Relaxed structures from a DFT study of C on N's site next to O on N's site in AlN (P63mc)

They can include metastable forms and reference structures, such as a clean host or a free molecule. Learned potentials proposed many of the starting structures, and made any amorphous part.

A periodic cell (Al150CN148O, charge +2, net moment 2 μB), relaxed in DD-r2SCAN (23.6% exact exchange):
300
Lattice="15.468 0 0 -7.734 13.3956 0 0 0 14.8518" pbc="T T T"
N 0.001 1.786 1.887
N 3.093 1.783 1.892
N 6.183 1.787 1.889
N 9.279 1.79 1.888
N 12.375 1.791 1.888
N -1.545 4.468 1.89
N 1.547 4.46 1.89
N 4.638 4.465 1.908
N 7.733 4.467 1.892
N 10.827 4.468 1.888
N -3.093 7.146 1.89
N 0.005 7.146 1.895
N 3.096 7.135 1.907
N 6.179 7.143 1.913
N 9.278 7.145 1.893
N -4.642 9.823 1.89
N -1.548 9.825 1.891
N 1.53 9.841 1.88
N 4.649 9.839 1.887
N 7.731 9.823 1.894
N -6.188 12.501 1.89
N -3.095 12.502 1.889
N -0.006 12.509 1.885
N 3.092 12.51 1.887
N 6.189 12.508 1.887
Al 3.086 8.953 2.256
Al 4.647 6.238 2.388
Al 1.544 0.89 2.47
Al 4.639 0.889 2.471
Al 7.733 0.9 2.467
Al 10.828 0.907 2.469
Al 13.921 0.902 2.468
Al -0.007 3.566 2.469
Al 3.083 3.559 2.467
Al 6.198 3.562 2.464
Al 9.286 3.574 2.47
Al 12.374 3.576 2.471
Al -1.551 6.25 2.472
Al 1.528 6.233 2.469
Al 7.746 6.245 2.467
Al 10.83 6.251 2.471
Al -3.097 8.93 2.469
Al -0.012 8.93 2.463
Al 6.194 8.939 2.459
Al 9.285 8.931 2.469
Al -4.641 11.609 2.471
Al -1.55 11.613 2.469
Al 1.54 11.639 2.462
Al 4.642 11.639 2.463
Al 7.735 11.615 2.469
N 1.544 0.892 4.364
N 4.641 0.895 4.364
N 7.732 0.909 4.36
N 10.828 0.908 4.361
N 13.921 0.905 4.36
N -0.007 3.564 4.361
N 3.097 3.577 4.365
N 6.192 3.578 4.359
N 9.281 3.58 4.363
N 12.374 3.58 4.363
N 1.55 6.206 4.363
O 4.656 6.199 4.358
N 7.715 6.25 4.363
N -1.538 6.255 4.365
N 10.826 6.253 4.363
C 3.104 8.836 4.4
N -3.092 8.929 4.362
N 0.015 8.932 4.36
N 6.165 8.92 4.359
N 9.275 8.926 4.363
N -4.642 11.607 4.363
N -1.544 11.611 4.364
N 4.648 11.65 4.357
N 7.727 11.608 4.365
N 1.537 11.656 4.355
Al 9.282 1.796 4.949
Al 12.375 1.798 4.949
Al -3.092 7.143 4.949
Al -4.639 9.823 4.949
Al -1.561 9.829 4.95
Al -6.185 12.502 4.949
Al -3.097 12.501 4.949
Al -0.002 1.783 4.951
Al 3.09 1.769 4.951
Al 6.189 1.779 4.95
Al 1.526 4.424 4.962
Al 4.652 4.367 4.971
Al -1.549 4.465 4.95
Al 7.745 4.459 4.956
Al 10.83 4.468 4.95
Al 3.069 6.996 5.01
Al 0.003 7.137 4.956
Al 9.288 7.143 4.95
Al 6.235 7.164 4.972
Al 7.755 9.833 4.952
Al 1.451 9.934 4.973
Al 4.748 9.939 4.993
Al -0.018 12.534 4.951
Al 3.092 12.535 4.953
Al 6.204 12.536 4.953
N 0 1.782 6.84
N 3.094 1.786 6.839
N 6.185 1.788 6.838
N 9.279 1.789 6.839
N 12.375 1.788 6.839
N -1.544 4.465 6.84
N 1.546 4.455 6.845
N 4.641 4.471 6.828
N 7.731 4.465 6.841
N 10.827 4.467 6.839
N -3.092 7.144 6.838
N 0.012 7.14 6.841
N 6.167 7.133 6.828
N 9.273 7.142 6.837
N -4.642 9.82 6.837
N -1.541 9.82 6.836
N 1.556 9.823 6.832
N 4.636 9.824 6.84
N 7.724 9.816 6.836
N -6.19 12.499 6.838
N -3.093 12.5 6.838
N 0.002 12.503 6.839
N 3.093 12.506 6.84
N 6.184 12.501 6.84
N 3.109 7.105 6.855
Al 1.545 0.889 7.428
Al 4.64 0.888 7.428
Al 7.735 0.896 7.429
Al 10.827 0.903 7.428
Al 13.919 0.897 7.43
Al -0.008 3.564 7.434
Al 3.088 3.562 7.438
Al 6.196 3.565 7.437
Al 9.284 3.573 7.429
Al 12.374 3.574 7.427
Al -1.549 6.248 7.427
Al 7.74 6.244 7.434
Al 10.828 6.251 7.427
Al -3.095 8.929 7.426
Al -0.007 8.922 7.434
Al 3.093 8.917 7.432
Al 6.192 8.924 7.443
Al 9.283 8.928 7.428
Al -4.641 11.607 7.426
Al -1.548 11.61 7.427
Al 1.549 11.626 7.439
Al 4.636 11.63 7.444
Al 7.734 11.61 7.429
Al 1.533 6.229 7.453
Al 4.651 6.232 7.476
N 1.547 0.891 9.316
N 4.64 0.892 9.316
N 7.733 0.893 9.316
N 10.827 0.893 9.316
N 13.92 0.891 9.317
N 0 3.571 9.32
N 3.097 3.572 9.321
N 6.184 3.573 9.32
N 9.278 3.574 9.317
N 12.374 3.573 9.315
N 1.549 6.248 9.331
N 4.642 6.246 9.342
N -1.545 6.252 9.315
N 7.728 6.253 9.318
N 10.825 6.253 9.315
N -3.093 8.93 9.314
N 0.005 8.929 9.318
N 3.094 8.922 9.315
N 6.182 8.924 9.321
N 9.277 8.929 9.315
N -4.641 11.608 9.314
N -1.546 11.608 9.314
N 1.548 11.605 9.32
N 4.638 11.604 9.323
N 7.731 11.606 9.316
Al -0.001 1.783 9.904
Al 3.093 1.78 9.905
Al 6.186 1.782 9.905
Al 9.28 1.788 9.903
Al 12.374 1.788 9.902
Al -1.548 4.465 9.903
Al 1.545 4.457 9.912
Al 4.641 4.455 9.923
Al 7.735 4.464 9.908
Al 10.828 4.466 9.902
Al -3.095 7.144 9.901
Al -0.004 7.142 9.909
Al 3.091 7.14 9.924
Al 6.192 7.142 9.923
Al 9.282 7.144 9.904
Al -4.64 9.823 9.901
Al -1.549 9.824 9.902
Al 1.547 9.822 9.911
Al 4.638 9.821 9.914
Al 7.736 9.824 9.906
Al -6.187 12.501 9.901
Al -3.095 12.5 9.901
Al -0.004 12.503 9.903
Al 3.092 12.507 9.907
Al 6.19 12.504 9.905
N 0 1.785 11.792
N 3.093 1.785 11.794
N 6.186 1.786 11.794
N 9.28 1.787 11.792
N 12.374 1.787 11.791
N -1.547 4.466 11.792
N 1.548 4.462 11.8
N 4.639 4.463 11.809
N 7.732 4.466 11.797
N 10.827 4.466 11.791
N -3.094 7.144 11.791
N 0 7.144 11.797
N 3.094 7.145 11.816
N 6.186 7.143 11.809
N 9.278 7.144 11.794
N -4.642 9.822 11.791
N -1.547 9.823 11.791
N 1.549 9.822 11.804
N 4.637 9.821 11.808
N 7.732 9.822 11.795
N -6.188 12.501 11.791
N -3.095 12.502 11.791
N -0.002 12.503 11.791
N 3.093 12.504 11.794
N 6.187 12.502 11.793
Al 1.545 0.89 12.375
Al 4.639 0.89 12.376
Al 7.734 0.894 12.374
Al 10.827 0.899 12.375
Al 13.92 0.895 12.374
Al -0.005 3.569 12.376
Al 3.091 3.565 12.383
Al 6.19 3.568 12.382
Al 9.283 3.573 12.375
Al 12.373 3.573 12.374
Al -1.551 6.25 12.377
Al 1.539 6.245 12.378
Al 4.643 6.246 12.386
Al 7.739 6.249 12.383
Al 10.828 6.251 12.375
Al -3.096 8.93 12.374
Al -0.008 8.929 12.374
Al 3.091 8.932 12.39
Al 6.192 8.931 12.381
Al 9.283 8.93 12.377
Al -4.641 11.609 12.374
Al -1.55 11.61 12.374
Al 1.544 11.617 12.372
Al 4.641 11.618 12.373
Al 7.735 11.611 12.376
N 1.546 0.892 14.267
N 4.639 0.892 14.268
N 7.733 0.896 14.265
N 10.827 0.898 14.266
N 13.92 0.896 14.265
N -0.003 3.571 14.267
N 3.093 3.569 14.276
N 6.188 3.571 14.276
N 9.281 3.575 14.267
N 12.374 3.575 14.266
N 1.542 6.247 14.275
N 4.643 6.247 14.291
N -1.548 6.252 14.269
N 7.734 6.252 14.278
N 10.827 6.252 14.267
N -3.095 8.93 14.267
N -0.006 8.929 14.268
N 3.091 8.932 14.307
N 6.19 8.929 14.278
N 9.28 8.93 14.269
N -4.642 11.609 14.266
N -1.548 11.61 14.266
N 1.544 11.619 14.265
N 4.64 11.617 14.267
N 7.733 11.609 14.268
Al -0.001 1.785 14.846
Al 3.092 1.778 14.849
Al 6.186 1.781 14.847
Al 9.28 1.79 14.847
Al 12.374 1.791 14.847
Al 4.641 4.449 14.846
Al -1.55 4.465 14.848
Al 1.54 4.455 14.848
Al 7.738 4.462 14.849
Al 10.829 4.466 14.848
Al -3.095 7.145 14.849
Al -0.009 7.143 14.848
Al 3.086 7.127 14.822
Al 6.196 7.145 14.846
Al 9.286 7.145 14.85
Al -4.64 9.825 14.848
Al -1.556 9.826 14.847
Al 1.522 9.841 14.821
Al 4.657 9.842 14.823
Al 7.743 9.828 14.849
Al -6.186 12.502 14.848
Al -3.096 12.501 14.848
Al -0.008 12.51 14.844
Al 3.092 12.514 14.844
Al 6.192 12.511 14.845

A periodic cell (Al150CN148O, charge +1, net moment 1 μB), relaxed in DD-r2SCAN (23.6% exact exchange):
300
Lattice="15.468 0 0 -7.734 13.3956 0 0 0 14.8518" pbc="T T T"
Al 3.092 1.783 0
Al -1.549 4.466 -0.001
Al 1.543 4.464 0.001
Al 4.639 4.46 0
Al 7.738 4.464 0
Al -3.094 7.146 -0.001
Al -0.005 7.147 0.001
Al 9.285 7.147 -0.001
N 0.003 1.789 1.888
N 3.094 1.789 1.893
N 6.184 1.79 1.891
N 9.28 1.787 1.889
N 12.375 1.787 1.889
N -1.547 4.466 1.891
N 1.547 4.468 1.893
N 4.638 4.474 1.913
N 7.734 4.466 1.893
N 10.827 4.466 1.89
N -3.094 7.145 1.891
N 0.001 7.146 1.895
N 6.182 7.144 1.913
N 9.28 7.145 1.893
N 3.097 7.157 1.927
N -4.639 9.826 1.887
N -1.551 9.827 1.886
N 1.537 9.834 1.886
N 4.66 9.841 1.879
N 7.742 9.828 1.885
N -6.184 12.506 1.888
N -3.095 12.505 1.889
N -0.005 12.507 1.886
N 3.093 12.504 1.888
N 6.195 12.51 1.883
Al 4.642 6.253 2.408
Al 3.103 8.979 2.399
Al 1.545 0.893 2.472
Al 4.64 0.892 2.473
Al 7.733 0.895 2.471
Al 10.828 0.896 2.473
Al 13.923 0.899 2.471
Al -0.005 3.57 2.473
Al 3.083 3.567 2.471
Al 6.195 3.567 2.468
Al 9.285 3.57 2.473
Al 12.374 3.572 2.474
Al 1.533 6.247 2.481
Al 7.745 6.246 2.47
Al -1.551 6.25 2.475
Al 10.83 6.25 2.473
Al -3.096 8.932 2.473
Al -0.013 8.932 2.474
Al 6.204 8.944 2.464
Al 9.288 8.933 2.472
Al -4.639 11.611 2.472
Al -1.55 11.612 2.473
Al 1.54 11.625 2.475
Al 4.649 11.632 2.469
Al 7.739 11.616 2.47
N 1.547 0.896 4.365
N 4.64 0.898 4.366
N 7.73 0.902 4.363
N 10.827 0.892 4.364
N 13.924 0.9 4.362
N -0.006 3.563 4.365
N 3.097 3.581 4.368
N 6.188 3.581 4.363
N 9.28 3.571 4.365
N 12.372 3.57 4.365
N -1.548 6.246 4.367
N 1.542 6.207 4.37
O 4.655 6.208 4.361
N 7.719 6.244 4.365
N 10.823 6.247 4.365
N -3.104 8.928 4.364
N -0.041 8.925 4.36
C 3.105 8.893 4.436
N 6.228 8.922 4.353
N 9.289 8.926 4.363
N -4.641 11.61 4.365
N -1.553 11.613 4.365
N 1.528 11.63 4.362
N 4.662 11.636 4.356
N 7.739 11.612 4.363
Al 9.283 1.784 4.95
Al 12.373 1.785 4.949
Al -3.096 7.143 4.949
Al 9.287 7.144 4.949
Al 1.476 9.847 4.94
Al 4.716 9.86 4.927
Al 3.093 12.499 4.946
Al -0.003 1.782 4.953
Al 3.091 1.777 4.953
Al 6.189 1.78 4.952
Al 1.527 4.436 4.963
Al 4.647 4.39 4.97
Al -1.552 4.46 4.952
Al 7.744 4.457 4.957
Al 10.829 4.462 4.951
Al -0.008 7.142 4.952
Al 3.037 7.085 5.006
Al 6.235 7.174 4.963
Al -4.639 9.824 4.951
Al -1.57 9.826 4.951
Al 7.763 9.832 4.95
Al -6.183 12.505 4.95
Al -3.097 12.504 4.951
Al -0.012 12.515 4.951
Al 6.2 12.519 4.95
N -0.001 1.783 6.843
N 3.094 1.788 6.841
N 6.185 1.79 6.84
N 9.279 1.785 6.84
N 12.373 1.784 6.84
N -1.548 4.462 6.842
N 1.543 4.454 6.849
N 4.641 4.472 6.83
N 7.732 4.463 6.843
N 10.825 4.464 6.841
N -3.096 7.143 6.84
N 0.004 7.138 6.842
N 6.169 7.132 6.824
N 9.274 7.142 6.838
N -4.643 9.822 6.841
N -1.552 9.822 6.842
N 1.538 9.821 6.839
N 4.645 9.82 6.826
N 7.733 9.819 6.839
N -6.187 12.502 6.84
N -3.096 12.504 6.841
N -0.004 12.504 6.841
N 3.092 12.499 6.837
N 6.189 12.501 6.84
N 3.102 7.102 6.863
Al 1.545 0.891 7.429
Al 4.64 0.891 7.429
Al 7.733 0.893 7.428
Al 10.827 0.891 7.423
Al 13.919 0.892 7.428
Al -0.008 3.564 7.434
Al 3.088 3.567 7.437
Al 6.193 3.567 7.436
Al 9.283 3.569 7.429
Al 12.372 3.569 7.427
Al -1.551 6.248 7.427
Al 1.533 6.233 7.448
Al 7.736 6.245 7.43
Al 10.826 6.249 7.426
Al -3.097 8.929 7.428
Al -0.008 8.926 7.429
Al 3.092 8.925 7.406
Al 6.187 8.93 7.428
Al 9.282 8.929 7.429
Al -4.641 11.609 7.427
Al -1.55 11.609 7.427
Al 1.544 11.611 7.424
Al 4.639 11.612 7.422
Al 7.734 11.609 7.427
Al 4.645 6.239 7.466
N 1.547 0.893 9.318
N 4.64 0.894 9.318
N 7.732 0.894 9.317
N 10.826 0.891 9.314
N 13.92 0.891 9.317
N -0.001 3.571 9.322
N 3.097 3.574 9.323
N 6.183 3.574 9.321
N 9.278 3.572 9.318
N 12.373 3.571 9.317
N -1.548 6.25 9.317
N 1.545 6.247 9.33
N 4.643 6.247 9.337
N 7.728 6.252 9.317
N 10.824 6.25 9.316
N -3.095 8.929 9.317
N -0.001 8.927 9.318
N 3.094 8.924 9.304
N 6.185 8.924 9.315
N 9.279 8.928 9.317
N -4.641 11.609 9.316
N -1.548 11.609 9.317
N 1.546 11.607 9.314
N 4.639 11.604 9.313
N 7.733 11.607 9.316
Al -0.002 1.783 9.904
Al 3.093 1.783 9.906
Al 6.186 1.784 9.905
Al 9.28 1.785 9.901
Al 12.373 1.785 9.9
Al -1.55 4.464 9.904
Al 1.544 4.461 9.912
Al 4.64 4.46 9.922
Al 7.734 4.464 9.907
Al 10.827 4.464 9.902
Al -3.096 7.143 9.902
Al -0.005 7.143 9.908
Al 3.09 7.145 9.911
Al 6.19 7.144 9.918
Al 9.281 7.144 9.903
Al -4.641 9.823 9.901
Al -1.549 9.823 9.901
Al 1.547 9.821 9.897
Al 4.637 9.821 9.9
Al 7.734 9.823 9.901
Al -6.187 12.502 9.901
Al -3.095 12.501 9.901
Al -0.002 12.502 9.899
Al 3.092 12.502 9.897
Al 6.186 12.501 9.899
N 0 1.786 11.793
N 3.093 1.788 11.796
N 6.186 1.788 11.796
N 9.28 1.786 11.792
N 12.373 1.786 11.791
N -1.548 4.466 11.794
N 1.548 4.465 11.802
N 4.64 4.466 11.809
N 7.732 4.466 11.798
N 10.826 4.465 11.792
N -3.095 7.144 11.792
N -0.001 7.144 11.798
N 3.094 7.146 11.804
N 6.186 7.144 11.806
N 9.279 7.143 11.794
N -4.641 9.823 11.791
N -1.547 9.824 11.792
N 1.548 9.822 11.792
N 4.639 9.822 11.795
N 7.733 9.823 11.792
N -6.187 12.503 11.791
N -3.094 12.504 11.792
N -0.001 12.503 11.79
N 3.093 12.503 11.788
N 6.187 12.503 11.789
Al 1.546 0.892 12.376
Al 4.64 0.892 12.377
Al 7.734 0.893 12.375
Al 10.827 0.894 12.374
Al 13.92 0.894 12.373
Al -0.003 3.571 12.378
Al 3.091 3.57 12.385
Al 6.189 3.571 12.384
Al 9.282 3.571 12.376
Al 12.373 3.572 12.376
Al -1.55 6.251 12.378
Al 1.544 6.252 12.382
Al 4.639 6.252 12.388
Al 7.737 6.251 12.383
Al 10.828 6.251 12.376
Al -3.095 8.93 12.374
Al -0.003 8.931 12.374
Al 3.092 8.934 12.381
Al 6.189 8.933 12.378
Al 9.282 8.931 12.375
Al -4.641 11.61 12.374
Al -1.548 11.61 12.374
Al 1.546 11.612 12.37
Al 4.64 11.614 12.37
Al 7.734 11.611 12.372
N 1.547 0.895 14.267
N 4.64 0.895 14.269
N 7.733 0.896 14.266
N 10.827 0.895 14.265
N 13.921 0.897 14.264
N 0 3.574 14.269
N 3.094 3.574 14.278
N 6.186 3.575 14.278
N 9.28 3.573 14.268
N 12.374 3.573 14.267
N -1.547 6.252 14.27
N 1.548 6.255 14.279
N 4.638 6.255 14.292
N 7.733 6.253 14.277
N 10.827 6.252 14.268
N -3.094 8.93 14.265
N -0.002 8.932 14.267
N 3.094 8.936 14.283
N 6.191 8.931 14.272
N 9.282 8.93 14.266
N -4.64 11.611 14.266
N -1.548 11.611 14.265
N 1.546 11.615 14.263
N 4.642 11.617 14.261
N 7.735 11.612 14.263
Al 0 1.787 14.848
Al 9.281 1.786 14.849
Al 12.374 1.788 14.849
Al 10.829 4.465 14.85
Al 3.087 7.15 14.848
Al -4.639 9.825 14.848
Al -1.551 9.827 14.848
Al 1.536 9.834 14.84
Al 4.651 9.837 14.835
Al 7.742 9.83 14.846
Al -6.185 12.504 14.848
Al -3.094 12.503 14.849
Al -0.003 12.506 14.847
Al 3.093 12.507 14.847
Al 6.191 12.509 14.845
Al 6.187 1.783 14.85
Al 6.193 7.149 14.85

A periodic cell (Al150CN148O), relaxed in DD-r2SCAN (23.6% exact exchange):
300
Lattice="15.468 0 0 -7.734 13.3956 0 0 0 14.8518" pbc="T T T"
Al 0 1.785 0
Al 9.279 1.787 0
Al 12.373 1.786 0.001
Al -1.549 4.464 0.001
Al 10.826 4.465 0
Al -4.643 9.824 -0.001
Al -6.188 12.503 -0.001
Al -3.096 12.504 -0.001
Al 3.093 12.504 0.001
Al 6.188 12.503 0
O 3.062 7.162 1.833
N 0.002 1.789 1.891
N 3.092 1.786 1.886
N 6.185 1.784 1.885
N 9.28 1.785 1.891
N 12.374 1.785 1.891
N -1.542 4.468 1.892
N 1.562 4.481 1.887
N 4.633 4.458 1.85
N 7.728 4.468 1.888
N 10.827 4.466 1.891
N -3.091 7.146 1.889
N 0.013 7.15 1.885
N 9.281 7.146 1.885
N 6.189 7.153 1.85
N -4.641 9.824 1.889
N -1.548 9.824 1.889
N 1.548 9.809 1.885
N 4.634 9.802 1.887
N 7.733 9.824 1.886
N -6.188 12.503 1.889
N -3.095 12.502 1.889
N -0.001 12.499 1.889
N 3.093 12.496 1.892
N 6.185 12.499 1.891
Al 1.548 0.892 2.477
Al 4.639 0.893 2.476
Al 7.731 0.893 2.476
Al 10.826 0.892 2.477
Al 13.921 0.892 2.476
Al 0.003 3.572 2.478
Al 3.104 3.568 2.486
Al 6.183 3.569 2.48
Al 9.276 3.574 2.477
Al 12.374 3.573 2.477
Al 1.508 6.232 2.497
Al 4.709 6.211 2.505
Al -1.551 6.253 2.477
Al 7.734 6.256 2.48
Al 10.826 6.253 2.476
Al -3.097 8.932 2.476
Al -0.009 8.935 2.482
Al 6.196 8.922 2.486
Al 9.28 8.931 2.476
Al 3.091 8.973 2.497
Al -4.642 11.61 2.476
Al -1.551 11.611 2.476
Al 1.543 11.611 2.477
Al 4.641 11.606 2.478
Al 7.735 11.608 2.477
N 1.542 0.887 4.366
N 4.639 0.885 4.366
N 7.735 0.886 4.365
N 10.827 0.892 4.366
N 13.92 0.893 4.366
N 3.08 3.541 4.367
N 6.193 3.544 4.365
N 0.003 3.577 4.366
N 9.279 3.573 4.366
N 12.375 3.573 4.366
N -1.552 6.254 4.364
N 1.518 6.267 4.355
C 4.621 6.262 4.373
N 7.761 6.259 4.365
N 10.834 6.253 4.365
N -3.095 8.932 4.366
N -0.01 8.936 4.368
N 3.065 8.947 4.355
N 9.286 8.935 4.366
N 6.207 8.957 4.367
N -4.641 11.609 4.366
N -1.549 11.609 4.366
N 1.541 11.612 4.364
N 4.637 11.604 4.366
N 7.737 11.616 4.366
Al 0.001 1.787 4.95
Al 9.277 1.787 4.949
Al 12.373 1.786 4.95
Al 7.721 4.472 4.946
Al 10.824 4.467 4.949
Al 6.186 12.5 4.95
Al 3.089 1.775 4.955
Al 6.188 1.778 4.953
Al -1.547 4.467 4.95
Al 1.559 4.47 4.951
Al 4.635 4.46 4.96
Al -3.096 7.146 4.952
Al 3.084 7.149 4.98
Al 9.288 7.147 4.953
Al -0.016 7.151 4.959
Al 6.188 7.15 4.96
Al -4.641 9.825 4.952
Al -1.554 9.827 4.955
Al 1.532 9.833 4.959
Al 4.642 9.809 4.951
Al 7.741 9.832 4.955
Al -6.188 12.502 4.952
Al -3.096 12.501 4.952
Al -0.003 12.503 4.952
Al 3.092 12.501 4.95
N -0.002 1.787 6.841
N 3.089 1.779 6.847
N 6.188 1.778 6.845
N 9.28 1.785 6.841
N 12.373 1.786 6.841
N -1.548 4.467 6.842
N 1.545 4.47 6.844
N 7.732 4.466 6.842
N 10.827 4.466 6.841
N -3.094 7.146 6.843
N -0.009 7.146 6.848
N 9.288 7.147 6.845
N -4.64 9.825 6.843
N -1.55 9.824 6.845
N 1.54 9.829 6.848
N 4.635 9.821 6.844
N 7.737 9.83 6.847
N -6.188 12.503 6.843
N -3.095 12.501 6.843
N -0.002 12.502 6.843
N 3.091 12.502 6.842
N 6.185 12.503 6.841
N 4.638 4.438 6.87
N 3.062 7.162 6.879
N 6.209 7.159 6.87
Al 1.544 0.892 7.427
Al 4.639 0.892 7.427
Al 7.734 0.892 7.427
Al 10.826 0.894 7.425
Al 13.919 0.893 7.424
Al -0.001 3.574 7.424
Al 3.091 3.567 7.431
Al 6.187 3.567 7.429
Al 9.278 3.573 7.421
Al 12.372 3.572 7.425
Al -1.552 6.251 7.43
Al 1.538 6.254 7.441
Al 4.638 6.252 7.378
Al 7.738 6.253 7.429
Al 10.828 6.251 7.426
Al -3.096 8.931 7.428
Al -0.004 8.932 7.432
Al 3.086 8.936 7.441
Al 6.19 8.934 7.431
Al 9.28 8.931 7.427
Al -4.642 11.61 7.427
Al -1.549 11.611 7.428
Al 1.544 11.613 7.43
Al 4.638 11.608 7.424
Al 7.733 11.612 7.427
N 1.543 0.892 9.319
N 4.639 0.892 9.318
N 7.735 0.892 9.318
N 10.827 0.893 9.317
N 13.919 0.894 9.317
N -0.004 3.572 9.317
N 3.085 3.569 9.325
N 6.191 3.568 9.322
N 9.283 3.571 9.314
N 12.373 3.572 9.317
N 1.538 6.25 9.332
N 7.739 6.249 9.322
N -1.55 6.251 9.321
N 4.637 6.253 9.303
N 10.829 6.251 9.318
N -3.095 8.93 9.319
N -0.002 8.931 9.323
N 3.09 8.938 9.332
N 6.186 8.938 9.324
N 9.281 8.932 9.318
N -4.642 11.61 9.318
N -1.548 11.61 9.319
N 1.545 11.611 9.321
N 4.639 11.612 9.317
N 7.732 11.612 9.319
Al -0.002 1.786 9.9
Al 3.091 1.784 9.9
Al 6.187 1.784 9.899
Al 9.28 1.787 9.899
Al 12.373 1.786 9.9
Al -1.549 4.464 9.901
Al 1.542 4.462 9.903
Al 4.64 4.468 9.883
Al 7.736 4.464 9.897
Al 10.826 4.464 9.9
Al -3.096 7.145 9.902
Al -0.005 7.145 9.906
Al 3.095 7.143 9.89
Al 6.184 7.143 9.883
Al 9.281 7.145 9.899
Al -4.642 9.824 9.901
Al -1.55 9.825 9.902
Al 1.543 9.827 9.906
Al 4.64 9.828 9.903
Al 7.734 9.826 9.9
Al -6.189 12.503 9.901
Al -3.096 12.503 9.901
Al -0.002 12.504 9.902
Al 3.093 12.504 9.901
Al 6.186 12.504 9.9
N -0.002 1.786 11.793
N 3.092 1.783 11.79
N 6.186 1.783 11.79
N 9.28 1.786 11.792
N 12.373 1.786 11.793
N -1.549 4.465 11.794
N 1.542 4.464 11.796
N 4.64 4.465 11.785
N 7.736 4.463 11.788
N 10.827 4.465 11.792
N -3.095 7.145 11.794
N -0.004 7.145 11.799
N 3.091 7.145 11.797
N 6.186 7.144 11.785
N 9.283 7.146 11.79
N -4.641 9.824 11.792
N -1.55 9.824 11.794
N 1.543 9.826 11.799
N 4.638 9.827 11.796
N 7.735 9.826 11.79
N -6.188 12.503 11.792
N -3.095 12.502 11.792
N -0.002 12.503 11.794
N 3.093 12.503 11.794
N 6.186 12.503 11.793
Al 1.545 0.892 12.375
Al 4.639 0.892 12.374
Al 7.733 0.894 12.375
Al 10.826 0.894 12.376
Al 13.92 0.893 12.376
Al -0.004 3.57 12.377
Al 3.093 3.569 12.364
Al 6.189 3.57 12.364
Al 9.28 3.572 12.375
Al 12.372 3.572 12.376
Al 1.541 6.249 12.365
Al 4.644 6.249 12.359
Al 7.736 6.25 12.364
Al -1.552 6.25 12.376
Al 10.826 6.251 12.375
Al -3.097 8.931 12.376
Al -0.005 8.933 12.375
Al 3.093 8.936 12.365
Al 6.189 8.932 12.364
Al 9.28 8.931 12.374
Al -4.642 11.61 12.375
Al -1.549 11.611 12.376
Al 1.545 11.614 12.376
Al 4.64 11.613 12.377
Al 7.733 11.61 12.375
N 1.545 0.893 14.266
N 4.639 0.893 14.264
N 7.734 0.893 14.266
N 10.827 0.892 14.269
N 13.92 0.893 14.268
N 0 3.573 14.27
N 3.09 3.57 14.254
N 6.19 3.571 14.253
N 9.28 3.572 14.267
N 12.374 3.572 14.269
N 7.736 6.249 14.253
N -1.547 6.251 14.269
N 1.547 6.253 14.274
N 4.634 6.255 14.266
N 10.827 6.251 14.266
N -3.095 8.931 14.267
N -0.003 8.932 14.267
N 3.092 8.928 14.274
N 6.187 8.934 14.254
N 9.28 8.93 14.264
N -4.642 11.61 14.266
N -1.548 11.61 14.267
N 1.546 11.609 14.269
N 4.639 11.608 14.27
N 7.733 11.61 14.266
Al 3.093 1.785 14.848
Al 6.186 1.787 14.848
Al 1.55 4.458 14.844
Al 4.641 4.453 14.83
Al 7.732 4.466 14.848
Al -0.008 7.148 14.845
Al 3.091 7.145 14.769
Al 6.197 7.149 14.83
Al 9.279 7.144 14.848
Al 1.539 9.827 14.844
Al 4.648 9.824 14.844
Al 7.734 9.824 14.848
Al -3.097 7.145 14.85
Al -1.552 9.826 14.85
Al -0.003 12.504 14.85
